Relaxed structures from a DFT study of the aqueous equilibrium [Ce(H3SiO4)(H2O)7]²⁺ ⇌ [Ce(H3SiO4)(OH)(H2O)6]⁺ + H⁺; ligand, in any protonation state: silicate

They can include metastable forms and fragments. Learned potentials proposed many of the starting structures.

A dissolved species (1 Ce, 15 H, 10 O and 1 Si atoms, charge +2, doublet), relaxed in B3LYP-D4 in a continuum of water:
27
pbc="F F F"
Ce 0.606 0.442 0.377
O -0.54 0.116 -1.542
Si -1.662 -0.73 -2.29
O -1.103 -1.813 -3.399
O -2.706 0.136 -3.225
O -2.5 -1.52 -1.085
O 1.018 -2.092 0.156
O 3.176 0.025 0.46
O 1.199 0.179 2.897
O 1.656 2.518 -0.748
O -1.576 -0.551 1.283
O -0.632 2.455 1.395
H -0.105 3.24 1.617
H -3.191 0.86 -2.803
H 1.618 -2.506 0.797
H 1.782 -0.559 3.134
H 1.04 3.187 -1.087
H -1.479 -1.211 1.987
H -3.272 -2.058 -1.314
H 3.578 -0.267 -0.375
H -0.402 -2.418 -3.117
H 3.709 0.785 0.744
H -2.039 -1.009 0.54
H 2.323 3.015 -0.248
H 0.228 -2.655 0.14
H 0.468 0.142 3.535
H -1.193 2.292 2.17

A dissolved species (1 Ce, 13 H, 9 O and 1 Si atoms, charge +2, doublet), relaxed in B3LYP-D4 in a continuum of water:
24
pbc="F F F"
Ce -0.533 -0.34 0.658
O 1.065 1.026 -0.111
Si 1.918 1.572 -1.342
O 3.547 1.378 -1.198
O 1.836 3.195 -1.603
O 1.345 0.752 -2.673
O -3.003 -1.002 0.311
O -0.788 -0.715 -1.849
O 0.128 -2.785 0.389
O -1.86 1.385 1.987
O 0.802 -0.863 2.769
H 3.876 0.502 -0.947
H 0.962 3.583 -1.756
H 1.685 0.968 -3.554
H -3.195 -1.781 -0.235
H -3.577 -1.082 1.089
H -0.087 -0.212 -2.332
H -1.634 -0.459 -2.25
H 0.146 -3.358 1.172
H -0.304 -3.306 -0.307
H -1.353 2.066 2.46
H -2.53 1.075 2.617
H 0.425 -1.484 3.413
H 1.129 -0.113 3.292

A dissolved species (1 Ce, 15 H, 10 O and 1 Si atoms, charge +2, doublet), relaxed in B3LYP-D4 in a continuum of water:
27
pbc="F F F"
Ce 0.679 0.506 0.389
O -0.472 0.077 -1.499
Si -1.596 -0.79 -2.213
O -2.711 0.053 -3.091
O -2.384 -1.62 -1.002
O -0.913 -1.83 -3.291
O 1.294 -2.001 0.184
O 3.178 0.309 -0.212
O 1.35 0.214 2.876
O 1.458 2.774 -0.565
O -1.382 -0.701 1.365
O -0.863 2.297 1.412
H -0.475 3.137 1.705
H -3.196 -2.109 -1.2
H 0.527 -2.59 0.104
H 0.628 0.125 3.52
H 0.762 3.437 -0.702
H -1.188 -1.397 2.011
H -1.494 -2.327 -3.886
H 3.646 -0.505 0.033
H -3.284 0.674 -2.617
H 3.773 1.036 0.032
H -1.857 -1.144 0.621
H 2.167 3.24 -0.094
H 1.831 -2.38 0.899
H 1.972 -0.5 3.091
H -1.45 2.015 2.131

A dissolved species (1 Ce, 13 H, 9 O and 1 Si atoms, charge +2, doublet), relaxed in B3LYP-D4 in a continuum of water:
24
pbc="F F F"
Ce 0.903 0.205 0.106
O -1.179 0.99 -0.154
Si -2.691 0.738 -0.593
O -3.818 1.067 0.56
O -2.763 -0.865 -1.036
O -3.237 1.689 -1.821
O 2.159 1.634 -1.578
O 2.213 1.581 1.813
O 2.733 -1.596 -0.214
O 0.286 -0.932 2.302
O -0.198 -1.75 -1.093
H -3.707 0.656 1.429
H -3.579 -1.219 -1.42
H -2.72 1.707 -2.64
H 1.873 2.551 -1.723
H 3.129 1.667 -1.535
H 3.104 1.896 1.591
H 2.26 1.284 2.736
H 3.526 -1.533 0.342
H 2.476 -2.532 -0.193
H 0.966 -1.473 2.736
H -0.515 -1.482 2.291
H -1.178 -1.627 -1.125
H -0.041 -2.654 -0.78

A dissolved species (1 Ce, 17 H, 11 O and 1 Si atoms, charge +2, doublet), relaxed in B3LYP-D4 in a continuum of water:
30
pbc="F F F"
Ce 0.472 -0.637 0.233
O 0.189 1.148 -1.628
Si -0.798 2.52 -1.686
O -2.305 1.801 -1.563
O -0.61 3.522 -2.859
O -0.415 3.057 -0.141
O 2.819 -1.645 0.208
O -1.902 -0.839 -0.784
O -1.045 0.964 1.585
O -0.281 -2.99 0.895
O 0.802 -1.87 -2.001
O 1.81 1.505 0.774
O 1.129 -0.904 2.695
H -0.975 1.842 1.147
H -0.945 -3.42 0.332
H 1.404 -1.782 3.005
H 2.015 1.613 1.716
H -0.58 3.989 0.067
H 1.414 -2.622 -2.033
H 3.336 -1.556 1.025
H -2.584 -1.169 -0.178
H -3.051 2.226 -2.009
H 0.48 -0.589 3.344
H -1.986 0.731 1.55
H 1.218 2.254 0.545
H 2.913 -2.573 -0.061
H -2.215 0.047 -1.084
H -0.593 -3.112 1.806
H 0.293 0.664 -2.462
H -0.01 -2.173 -2.439

A dissolved species (1 Ce, 13 H, 9 O and 1 Si atoms, charge +2, doublet), relaxed in B3LYP-D4 in a continuum of water:
24
pbc="F F F"
Ce 0.903 -0.113 -0.425
O -0.93 -1.188 0.309
Si -2.474 -1.109 0.697
O -2.811 -1.375 2.287
O -2.964 0.419 0.251
O -3.441 -2.24 -0.007
O -0.92 1.481 -1.163
O 3.093 -0.758 0.734
O 1.641 -1.759 -2.226
O 2.077 1.935 -1.472
O 0.805 1.009 1.857
H -0.772 2.435 -1.069
H 2.992 2.122 -1.207
H 3.308 -0.321 1.574
H 1.399 1.759 2.021
H 1.47 -2.704 -2.086
H -3.898 0.666 0.328
H -3.423 -2.307 -0.973
H -2.315 -0.862 2.942
H -1.765 1.277 -0.694
H 3.919 -0.763 0.223
H 1.628 2.796 -1.486
H 2.551 -1.705 -2.56
H -0.074 1.306 2.145

A dissolved species (1 Ce, 17 H, 11 O and 1 Si atoms, charge +2, doublet), relaxed in B3LYP-D4 in a continuum of water:
30
pbc="F F F"
Ce -0.382 0.438 0.309
O 0.974 0.172 -1.502
Si 1.628 -0.973 -2.401
O 1.246 -2.46 -1.756
O 3.261 -0.809 -2.585
O 1.144 -1.036 -3.975
O -1.467 -1.642 -0.859
O 1.201 1.032 2.272
O -1.844 2.112 1.733
O 0.405 2.869 -0.149
O 1.085 -1.714 0.96
O -1.766 -0.873 2.098
O -2.232 1.332 -1.254
H -2.896 1.915 -0.852
H -1.686 2.082 2.69
H -0.782 -2.21 -1.26
H 1.944 -1.492 1.355
H -1.743 -0.528 3.005
H 0.531 3.45 0.618
H 1.03 1.871 2.729
H 0.214 -1.239 -4.151
H 3.758 -0.466 -1.829
H 1.291 -2.464 -0.777
H 0.659 -2.309 1.599
H -1.994 -2.23 -0.295
H -2.738 0.648 -1.72
H 1.23 2.931 -0.656
H 1.293 0.369 2.974
H -1.765 3.049 1.495
H -1.598 -1.825 2.184

A dissolved species (1 Ce, 15 H, 10 O and 1 Si atoms, charge +2, doublet), relaxed in B3LYP-D4 in a continuum of water:
27
pbc="F F F"
Ce -0.535 -0.119 0.662
O 0.819 -0.914 -0.955
Si 1.792 -0.593 -2.169
O 3.302 -1.255 -2.081
O 2.064 1.044 -2.16
O 1.072 -1.068 -3.578
O -2.663 -1.595 0.616
O 1.068 0.559 2.55
O -1.926 1.667 1.959
O 0.53 2.074 -0.157
O 0.016 -2.318 1.902
O -2.039 0.691 -1.262
H -1.778 1.536 -1.662
H -2.096 1.529 2.905
H -2.913 -2.062 1.429
H 0.959 -2.485 2.065
H 1.027 2.574 0.508
H 1.184 1.506 2.729
H 1.604 -1.058 -4.387
H 2.68 1.446 -2.79
H 3.386 -2.215 -2.174
H -0.421 -2.471 2.755
H -3.481 -1.19 0.288
H -2.995 0.76 -1.11
H 1.17 1.876 -0.883
H 0.952 0.142 3.42
H -2.778 1.938 1.582

A dissolved species (1 Ce, 13 H, 9 O and 1 Si atoms, charge +2, doublet), relaxed in B3LYP-D4 in a continuum of water:
24
pbc="F F F"
Ce 0.273 -0.296 0.292
O -3.15 0.003 -2.589
Si -1.78 0.705 -2.023
O -1.671 2.01 -3.013
O -0.486 -0.221 -1.885
O -1.933 1.161 -0.423
O -1.507 -0.737 2.069
O 0.47 -2.814 0.528
O 2.453 -0.723 -0.978
O 0.968 2.131 0.568
O 2.103 -0.477 2.117
H -3.423 -0.837 -2.192
H -0.905 2.593 -2.908
H -2.642 1.728 -0.088
H -1.236 -1.034 2.952
H -2.189 -0.062 2.214
H 1.282 -3.245 0.214
H 0.266 -3.228 1.382
H 2.503 -0.386 -1.888
H 3.287 -0.463 -0.556
H 1.667 2.365 1.2
H 0.27 2.794 0.686
H 2.685 -1.252 2.079
H 2.694 0.283 2.244

A dissolved species (1 Ce, 13 H, 9 O and 1 Si atoms, charge +2, doublet), relaxed in B3LYP-D4 in a continuum of water:
24
pbc="F F F"
Ce 0.089 -0.52 0.219
O -1.221 3.738 0.085
Si -1.608 2.183 -0.274
O -3.121 2.251 -0.9
O -1.454 1.084 0.87
O -0.516 1.541 -1.368
O 0.827 -1.154 -2.155
O -0.175 -1.183 2.665
O 1.927 -2.297 0.665
O 2.138 0.895 0.724
O -1.672 -2.322 -0.181
H -0.338 3.923 0.437
H -3.403 3.054 -1.363
H -0.305 1.928 -2.23
H 1.629 -1.693 -2.255
H 0.903 -0.448 -2.817
H 0.592 -1.528 3.15
H -0.596 -0.54 3.259
H 1.744 -3.207 0.383
H 2.818 -2.099 0.334
H 3.01 0.469 0.741
H 2.257 1.721 0.229
H -2.046 -2.763 0.598
H -1.479 -3.03 -0.817

A dissolved species (1 Ce, 17 H, 11 O and 1 Si atoms, charge +2, doublet), relaxed in B3LYP-D4 in a continuum of water:
30
pbc="F F F"
Ce -0.735 0.223 0.088
O 0.888 -1.32 -0.441
Si 2.468 -1.398 -0.55
O 3.123 -2.822 -1.052
O 2.959 -0.279 -1.672
O 3.074 -1.004 0.949
O -3.256 0.583 0.779
O 1.109 0.724 1.849
O 0.993 1.631 -1.257
O -1.045 2.716 0.768
O -2.137 -1.852 -0.681
O -1.227 -1.108 2.267
O -1.896 0.827 -2.138
H -3.736 1.25 0.263
H -1.909 3.12 0.59
H -1.665 -2.699 -0.639
H -2.782 0.458 -2.282
H 3.046 -3.592 -0.47
H -1.746 -1.915 2.122
H 1.4 1.647 1.892
H 0.643 2.08 -2.041
H 4.032 -0.958 1.086
H 3.904 -0.129 -1.823
H 1.756 1.094 -1.569
H 1.922 0.193 1.681
H -0.432 -1.398 2.742
H -2.985 -2.007 -0.238
H -3.408 0.823 1.706
H -0.39 3.345 0.426
H -1.969 1.77 -2.356

A dissolved species (1 Ce, 15 H, 10 O and 1 Si atoms, charge +2, doublet), relaxed in B3LYP-D4 in a continuum of water:
27
pbc="F F F"
Ce 0.286 0.587 0.544
O -1.165 0.319 -1.198
Si -1.538 -0.803 -2.259
O -0.168 -1.15 -3.123
O -2.671 -0.425 -3.388
O -2.029 -2.131 -1.389
O 2.331 -0.603 1.641
O 1.775 -0.324 -1.336
O -0.371 0.826 3.035
O -0.883 2.87 0.687
O -0.783 -1.681 1.031
O 2.129 2.387 0.719
H -0.174 -1.843 -3.799
H -3.587 -0.293 -3.098
H -2.271 -2.951 -1.846
H 2.358 -0.599 2.611
H 2.495 -1.524 1.384
H 1.262 -0.715 -2.08
H 2.469 -0.965 -1.116
H -0.108 0.118 3.646
H -0.162 1.654 3.495
H -1.841 2.869 0.529
H -0.753 3.416 1.479
H -1.256 -2.05 0.249
H -0.222 -2.394 1.373
H 1.915 3.27 1.058
H 2.961 2.134 1.15

A dissolved species (1 Ce, 17 H, 11 O and 1 Si atoms, charge +2, doublet), relaxed in B3LYP-D4 in a continuum of water:
30
pbc="F F F"
Ce -0.545 0.523 -0.132
O 1.305 -0.728 -0.682
Si 2.098 -1.979 -0.117
O 3.363 -2.54 -1.008
O 2.629 -1.567 1.405
O 1.041 -3.253 -0.025
O 0.593 0.129 2.196
O 0.571 1.967 -1.989
O -2.386 0.789 1.701
O -1.298 -1.871 0.542
O -2.421 2.11 -1.079
O -1.627 -0.596 -2.214
O 0.04 2.824 0.917
H 4.153 -1.984 -1.085
H 3.133 -2.207 1.93
H 1.336 -4.102 0.337
H 0.889 0.957 2.604
H 1.399 -0.428 2.106
H 1.135 1.465 -2.599
H -0.029 2.478 -2.555
H -2.932 1.59 1.649
H -2.079 0.746 2.62
H -1.579 -1.968 1.464
H -0.581 -2.531 0.409
H -2.643 2.029 -2.02
H -2.309 3.062 -0.925
H -1.508 -0.109 -3.045
H -1.278 -1.485 -2.39
H -0.509 3.094 1.671
H 0.039 3.584 0.314

A dissolved species (1 Ce, 19 H, 12 O and 1 Si atoms, charge +2, doublet), relaxed in B3LYP-D4 in a continuum of water:
33
pbc="F F F"
Ce 0.496 0.645 0.345
O -0.363 -0.949 -1.292
Si -1.436 -2.115 -1.321
O -0.947 -3.242 -0.201
O -2.899 -1.467 -0.89
O -1.711 -2.854 -2.765
O 2.295 2.287 -0.638
O -2.056 0.501 0.842
O 2.692 0.594 1.764
O 2.259 -0.767 -1.047
O -0.525 1.624 -1.926
O -0.239 3.109 0.716
O 0.018 1.106 2.898
O 0.473 -1.641 1.532
H -0.861 3.467 0.063
H 1.949 3.189 -0.732
H -0.836 0.756 3.197
H 1.476 -1.122 -1.524
H -2.546 -0.119 0.256
H 0.109 -1.62 2.43
H -0.622 0.681 -2.184
H -1.485 -4.03 -0.033
H 2.95 -0.29 2.07
H -3.683 -2.031 -0.816
H -1.005 -3.395 -3.149
H 2.647 2.058 -1.512
H 0.674 0.745 3.514
H 2.791 -0.303 -1.712
H 3.444 0.91 1.238
H -0.023 -2.347 1.055
H -2.512 1.353 0.774
H 0.13 2 -2.534
H -0.653 3.263 1.58

A dissolved species (1 Ce, 13 H, 9 O and 1 Si atoms, charge +2, doublet), relaxed in B3LYP-D4 in a continuum of water:
24
pbc="F F F"
Ce -0.661 -0.253 -0.875
O -0.385 -0.885 1.274
Si 0.447 -0.409 2.545
O 0.034 1.167 2.843
O 2.048 -0.522 2.122
O 0.175 -1.201 3.957
O -3.123 -0.486 -1.499
O -0.291 -2.158 -2.54
O 1.876 -0.218 -0.629
O -0.212 1.508 -2.691
O -0.684 1.992 0.312
H 0.249 2.325 -2.438
H 2.736 -0.238 2.743
H -3.366 -0.484 -2.439
H 0.607 -2.353 -2.853
H -0.17 2.723 -0.067
H 2.368 0.526 -1.01
H 0.453 -2.127 4.033
H 0.452 1.66 3.564
H -0.422 1.929 1.26
H -3.651 -1.194 -1.094
H 2.162 -0.287 0.312
H 0.22 1.21 -3.508
H -0.862 -2.225 -3.322

A dissolved species with 12 outer waters (1 Ce, 41 H, 23 O and 1 Si atoms, charge +2, doublet), relaxed in B3LYP-D4 in a continuum of water:
66
pbc="F F F"
Ce 0.26 -0.712 -1.23
O 1.957 -2.16 -1.598
Si 3.527 -2.423 -1.453
O 3.966 -3.556 -0.349
O 4.188 -3.028 -2.845
O 4.238 -0.976 -1.048
O -3.482 0.508 -0.417
O 2.215 0.373 0.138
O 1.509 1.084 -2.679
O -0.916 1.345 -0.262
O -2.066 -1.792 -1.052
O -0.11 -1.401 1.283
O -0.972 -0.219 -3.431
H -3.752 1.085 -1.164
H -1.872 1.081 -0.209
H -2.101 -2.48 -0.347
H -1.914 -0.509 -3.531
H 4.072 -3.267 0.589
H -0.766 -0.785 1.646
H 2.215 1.363 0.171
H 0.854 1.802 -2.807
H 5.048 -0.999 -0.474
H 3.852 -2.668 -3.679
H 2.258 1.491 -2.219
H 3.047 0.069 -0.302
H 0.694 -1.285 1.849
H -2.678 -1.071 -0.779
H -3.904 0.848 0.405
H -0.639 1.657 0.637
H -1.011 0.752 -3.517
O 2.26 -0.877 2.499
H 2.346 -0.29 1.701
H 2.264 -0.289 3.27
O -4.18 1.268 2.13
H -5.099 1.329 2.432
H -3.838 0.406 2.479
O -0.917 2.597 -2.681
H -0.888 2.354 -1.723
H -0.802 3.558 -2.726
O -1.644 -3.668 0.923
H -1.022 -2.987 1.264
H -2.239 -3.872 1.66
O -3.677 1.938 -2.782
H -2.752 2.27 -2.843
H -4.247 2.671 -3.059
O 1.963 3.056 0.456
H 1.578 3.477 -0.328
H 1.21 2.943 1.078
O -3.648 -0.656 -3.742
H -3.981 -1.218 -3.025
H -3.808 0.266 -3.435
O -0.104 2.263 2.142
H 0.188 1.567 2.751
H -0.935 2.644 2.535
O -2.457 3.205 3.071
H -2.696 4.054 2.669
H -3.125 2.559 2.731
O 6.267 -1.164 0.742
H 6.505 -0.323 1.162
H 5.699 -1.632 1.398
O 4.372 -2.564 2.173
H 3.61 -1.971 2.395
H 4.498 -3.145 2.938
O -3.156 -1.138 2.895
H -2.922 -1.654 2.107
H -2.339 -1.106 3.418

A dissolved species with 12 outer waters (1 Ce, 41 H, 23 O and 1 Si atoms, charge +2, doublet), relaxed in B3LYP-D4 in a continuum of water:
66
pbc="F F F"
Ce -0.042 0.248 -0.307
O 1.752 -1.204 -0.87
Si 3.335 -1.201 -0.71
O 4.121 -2.512 -1.322
O 3.93 0.09 -1.56
O 3.688 -1.034 0.9
O -2.421 0.403 0.647
O 1.719 0.862 1.497
O 1.752 1.793 -1.55
O -0.511 2.717 0.536
O -1.397 -1.807 -1.209
O -0.251 -1.309 1.741
O -1.318 1.18 -2.379
H -3.284 0.344 0.178
H -0.985 2.676 1.402
H -0.75 -2.408 -1.662
H -2.043 0.586 -2.684
H 3.977 -3.372 -0.899
H -0.985 -1.955 1.612
H 2.055 1.769 1.342
H 1.452 1.995 -2.472
H 4.638 -0.946 1.185
H 4.868 0.325 -1.5
H 2.596 1.298 -1.649
H 2.501 0.271 1.47
H 0.559 -1.834 1.975
H -1.76 -2.319 -0.444
H -2.521 1.051 1.376
H 0.336 3.192 0.684
H -1.749 2.035 -2.112
O -2.338 -2.974 1.061
H -2.311 -3.937 1.165
H -3.295 -2.71 1.128
O -3.235 -0.737 -2.835
H -2.607 -1.301 -2.31
H -3.447 -1.228 -3.643
O 0.668 2.069 -4.036
H 0.456 2.962 -4.348
H -0.157 1.744 -3.601
O 2.127 3.456 0.549
H 2.694 4.241 0.526
H 2.138 3.058 -0.354
O 2.012 -2.635 2.405
H 2.699 -2.081 1.967
H 2.193 -2.564 3.354
O -2.28 3.5 -1.385
H -1.63 3.386 -0.651
H -1.997 4.295 -1.861
O -2.021 2.18 2.722
H -1.558 1.526 3.31
H -2.572 2.735 3.292
O -4.764 -0.068 -0.703
H -4.372 -0.297 -1.582
H -5.446 0.6 -0.87
O 6.257 -0.758 1.579
H 6.4 -0.066 2.244
H 6.651 -1.556 1.966
O 0.662 -3.19 -2.271
H 1.171 -2.467 -1.806
H 0.803 -3.038 -3.217
O -0.71 0.204 4.004
H 0.166 0.484 4.311
H -0.531 -0.355 3.208
O -4.922 -2.178 1.078
H -5.213 -1.822 1.931
H -4.951 -1.413 0.456

A dissolved species with 12 outer waters (1 Ce, 43 H, 24 O and 1 Si atoms, charge +2, doublet), relaxed in B3LYP-D4 in a continuum of water:
69
pbc="F F F"
Ce -0.492 -0.169 0.198
O -1.311 -2.257 -0.139
Si -2.603 -3.173 -0.333
O -3.287 -3.701 1.066
O -3.705 -2.221 -1.164
O -2.355 -4.566 -1.166
O 1.628 1.394 -0.02
O -3.002 0.173 -0.064
O 1.337 -1.264 1.707
O 1.207 -1.186 -1.597
O -0.811 0.949 -2.199
O -1.105 2.391 0.774
O 1.977 1.226 2.702
O -1.484 -0.39 2.605
H -2.024 2.624 0.51
H 1.477 2.269 -0.435
H 1.183 1.563 3.171
H 1.673 -0.414 -1.955
H -3.476 -0.525 -0.565
H -1.036 -1.135 3.079
H -0.897 0.175 -2.804
H -3.542 -2.989 1.706
H 2.083 -1.628 1.172
H -4.592 -2.584 -1.303
H -2.083 -4.45 -2.112
H 2.553 1.104 -0.222
H 1.821 1.467 1.758
H 1.915 -1.699 -1.135
H 1.689 -0.478 2.19
H -1.248 0.436 3.089
H -3.415 1.046 -0.237
H 0.052 1.337 -2.42
H -0.531 2.987 0.243
O 4.718 1.077 2.45
H 5.166 1.918 2.627
H 3.78 1.225 2.708
O -3.597 2.818 -0.325
H -3.332 3.037 -1.255
H -4.37 3.361 -0.11
O 0.614 3.805 -0.896
H 0.236 3.917 -1.783
H 0.987 4.67 -0.664
O -0.665 -1.485 -3.578
H 0.081 -1.582 -2.941
H -0.243 -1.316 -4.435
O -1.695 -4.057 -3.753
H -0.984 -4.611 -4.106
H -1.32 -3.144 -3.728
O -0.166 -2.589 3.542
H 0.538 -2.275 2.926
H 0.234 -2.562 4.424
O -2.568 3.022 -2.813
H -1.932 2.288 -2.65
H -2.016 3.804 -2.967
O 4.175 0.452 -0.18
H 4.493 0.723 0.716
H 4.846 0.764 -0.831
O 6.042 1.311 -2.02
H 6.386 0.59 -2.571
H 5.693 1.956 -2.656
O -0.588 2.063 3.429
H -0.976 2.703 4.044
H -0.813 2.373 2.518
O -3.965 -1.602 2.685
H -4.132 -1.844 3.609
H -3.133 -1.072 2.706
O 3.253 -2.06 -0.052
H 3.896 -2.784 -0.042
H 3.762 -1.209 -0.13

A dissolved species with 12 outer waters (1 Ce, 43 H, 24 O and 1 Si atoms, charge +2, doublet), relaxed in B3LYP-D4 in a continuum of water:
69
pbc="F F F"
Ce 0.501 0.398 0.092
O -0.555 -1.245 -1.356
Si -1.584 -2.451 -1.203
O -0.971 -3.5 -0.09
O -3.054 -1.965 -0.609
O -1.945 -3.209 -2.625
O 2.151 2.077 -0.998
O -2.004 0.167 0.918
O 2.754 0.373 1.472
O 2.13 -1.047 -1.387
O -0.721 1.088 -2.405
O -0.47 2.839 0.198
O 0.039 0.905 2.67
O 0.71 -1.861 1.254
H -1.457 2.845 0.234
H 1.734 2.773 -1.557
H -0.888 0.616 2.719
H 1.436 -1.366 -1.99
H -2.497 -0.558 0.478
H 0.829 -1.915 2.216
H -0.765 0.095 -2.309
H -1.537 -4.23 0.28
H 3.571 0.021 1.043
H -3.663 -1.459 -1.223
H -1.21 -3.443 -3.21
H 2.906 1.684 -1.494
H 0.561 0.273 3.222
H 2.798 -0.543 -1.904
H 2.939 1.335 1.614
H 0.105 -2.581 0.958
H -2.52 0.984 0.727
H -0.115 1.273 -3.136
H -0.164 3.265 1.032
O -2.591 -5.389 0.928
H -2.299 -5.71 1.795
H -3.357 -4.789 1.114
O -3.318 1.825 -2.454
H -2.352 1.615 -2.546
H -3.538 2.428 -3.18
O -4.546 -3.487 1.119
H -4.588 -3.034 1.975
H -4.039 -2.878 0.529
O 0.551 4.03 -2.06
H 0.072 3.753 -1.242
H 0.865 4.929 -1.88
O 3.057 3.095 1.45
H 2.764 2.93 0.527
H 2.245 3.389 1.917
O -3.172 2.523 0.151
H -3.375 2.39 -0.809
H -3.877 3.074 0.522
O 1.806 -0.872 3.7
H 2.376 -0.461 3.006
H 2.276 -0.773 4.541
O -4.62 -0.579 -2.24
H -4.207 0.313 -2.348
H -5.494 -0.411 -1.855
O 0.575 3.561 2.63
H 0.344 2.637 2.889
H 0.215 4.145 3.314
O 5.01 -0.621 0.236
H 4.703 -1.56 0.16
H 5.857 -0.643 0.707
O 4.19 0.597 -2.065
H 4.815 0.701 -2.797
H 4.694 0.217 -1.305
O 3.67 -2.963 -0.143
H 3.233 -3.237 0.678
H 3.012 -2.382 -0.593

A dissolved species (1 Ce, 14 H, 10 O and 1 Si atoms, charge +1, doublet), relaxed in B3LYP-D4 in a continuum of water:
26
pbc="F F F"
Ce 0.563 0.981 0.046
O 0.634 -0.727 -1.532
Si 0.155 -2.22 -1.766
O -0.721 -2.508 -3.132
O -0.774 -2.595 -0.419
O 1.346 -3.347 -1.941
O -1.171 2.296 -1.364
O -0.731 2.414 1.835
O 2.261 1.31 2.016
O -1.907 -0.094 0.242
O 1.972 2.372 -0.943
O 0.731 -1.225 1.529
H 2.547 2.948 -1.458
H -2.095 2.137 -1.115
H -1.7 2.382 1.794
H 0.408 -1.145 2.439
H -1.756 -1.053 0.106
H -1.494 -1.947 -3.295
H 2.565 2.221 2.152
H -1.178 -3.473 -0.358
H 2.064 -3.337 -1.292
H -1.081 3.259 -1.435
H 2.009 0.991 2.896
H 0.146 -1.881 1.095
H -0.51 2.259 2.767
H -2.283 -0.019 1.133

A dissolved species (1 Ce, 14 H, 10 O and 1 Si atoms, charge +1, doublet), relaxed in B3LYP-D4 in a continuum of water:
26
pbc="F F F"
Ce 0.457 1.03 -0.088
O 0.818 -0.87 -1.371
Si 0.34 -2.372 -1.538
O -0.33 -2.768 -2.992
O -0.791 -2.604 -0.321
O 1.51 -3.529 -1.433
O -1.264 2.76 -1.038
O -0.593 2.194 2.027
O 2.47 1.074 1.552
O -1.989 -0.031 -0.332
O 1.808 2.323 -1.277
O 0.238 -0.955 1.716
H 2.397 2.873 -1.804
H -2.164 2.744 -0.676
H -1.548 2.368 1.997
H -0.36 -0.736 2.447
H -1.853 -0.996 -0.24
H -1.03 -2.19 -3.329
H 2.916 1.925 1.686
H -1.213 -3.471 -0.231
H 2.111 -3.485 -0.675
H -0.989 3.69 -1.001
H 2.323 0.715 2.442
H -0.207 -1.677 1.224
H -0.439 1.776 2.889
H -2.615 0.211 0.368

A dissolved species (1 Ce, 14 H, 10 O and 1 Si atoms, charge +1, doublet), relaxed in B3LYP-D4 in a continuum of water:
26
pbc="F F F"
Ce 0.421 1.091 -0.108
O 0.838 -0.807 -1.377
Si 0.406 -2.322 -1.517
O -0.129 -2.66 -3.037
O -0.828 -2.542 -0.402
O 1.572 -3.456 -1.226
O -1.255 2.846 -1.084
O -0.651 2.252 1.995
O 2.384 1.048 1.598
O -2.026 0.03 -0.457
O 1.855 2.413 -1.154
O 0.101 -0.894 1.682
H 2.509 2.959 -1.604
H -2.172 2.821 -0.767
H -1.589 2.491 1.925
H -0.522 -0.664 2.388
H -1.891 -0.936 -0.38
H -0.294 -3.585 -3.274
H 2.868 1.877 1.735
H -1.223 -3.421 -0.299
H 1.984 -3.461 -0.349
H -0.989 3.778 -1.029
H 2.199 0.706 2.487
H -0.332 -1.612 1.175
H -0.569 1.791 2.845
H -2.669 0.257 0.232

A dissolved species (1 Ce, 14 H, 10 O and 1 Si atoms, charge +1, doublet), relaxed in B3LYP-D4 in a continuum of water:
26
pbc="F F F"
Ce 0.448 1.08 -0.101
O 0.814 -0.826 -1.374
Si 0.331 -2.325 -1.532
O -0.293 -2.602 -3.031
O -0.85 -2.539 -0.358
O 1.472 -3.503 -1.339
O -1.25 2.851 -1.023
O -0.597 2.237 2.022
O 2.456 1.094 1.543
O -2.006 0.045 -0.375
O 1.813 2.363 -1.283
O 0.18 -0.904 1.7
H 2.411 2.906 -1.806
H -2.146 2.848 -0.651
H -1.54 2.46 1.971
H -0.419 -0.673 2.427
H -1.882 -0.923 -0.293
H -0.463 -3.518 -3.296
H 2.92 1.936 1.671
H -1.265 -3.408 -0.255
H 1.918 -3.566 -0.482
H -0.956 3.774 -0.975
H 2.303 0.744 2.435
H -0.274 -1.618 1.207
H -0.49 1.781 2.872
H -2.634 0.286 0.323

A dissolved species (1 Ce, 12 H, 9 O and 1 Si atoms, charge +1, doublet), relaxed in B3LYP-D4 in a continuum of water:
23
pbc="F F F"
Ce 0.329 0.491 1.282
O -3.436 0.081 -1.95
Si -1.821 0.047 -1.632
O -1.184 -1.393 -2.181
O -1.534 0.314 -0.097
O -0.996 1.196 -2.505
O 0.972 -1.545 -0.323
O 1.063 1.85 -0.796
O -0.055 -1.366 3.034
O 2.925 0.394 1.44
O -0.218 2.196 2.558
H -3.733 -0.092 -2.856
H -1.731 -2.19 -2.106
H -0.905 1.092 -3.464
H 1.125 -2.409 0.088
H 0.287 -1.694 -1.01
H 1.947 1.655 -1.143
H 0.44 1.709 -1.547
H 0.396 -2.217 2.908
H 0.054 -1.154 3.975
H 3.346 -0.363 1.003
H 3.328 0.438 2.322
H -0.601 2.961 3.002

A dissolved species (1 Ce, 10 H, 8 O and 1 Si atoms, charge +1, doublet), relaxed in B3LYP-D4 in a continuum of water:
20
pbc="F F F"
Ce 0.389 0.79 1.146
O -1.579 -0.074 -2.063
Si -0.011 -0.575 -2.054
O 0.889 0.229 -1.011
O 0.587 -0.44 -3.582
O 0.031 -2.177 -1.568
O -1.771 0.72 0.492
O 1.603 0.187 3.36
O 0.648 3.279 0.51
O 0.322 -1.801 1.159
H 0.126 -0.892 -4.305
H -0.634 -2.783 -1.929
H -2.475 0.34 1.038
H -1.84 0.228 -1.143
H 1.504 -0.712 3.715
H 1.533 0.778 4.127
H 1.047 3.449 -0.359
H -0.174 3.796 0.516
H 0.172 -2.136 0.243
H -0.367 -2.207 1.708

A dissolved species (1 Ce, 12 H, 9 O and 1 Si atoms, charge +1, doublet), relaxed in B3LYP-D4 in a continuum of water:
23
pbc="F F F"
Ce -0.141 -0.196 1.041
O -0.377 -2.524 -3.326
Si 0.134 -1.39 -2.365
O -0.299 -1.406 -0.797
O 1.822 -1.275 -2.24
O -0.29 0.162 -2.931
O -2.519 0.488 1.762
O 2.243 -0.094 0.131
O -0.54 -2.093 2.731
O 0.972 1.887 2.14
O -0.794 1.534 -0.683
H 2.319 -1.157 -3.063
H -0.938 0.175 -3.651
H -2.74 0.504 2.707
H -2.858 1.324 1.401
H 2.674 0.772 0.067
H 2.248 -0.48 -0.786
H -0.921 -1.862 3.594
H -1.057 -2.852 2.416
H 0.385 2.587 2.468
H 1.662 2.348 1.636
H -0.646 1.158 -1.593
H -0.34 2.391 -0.661
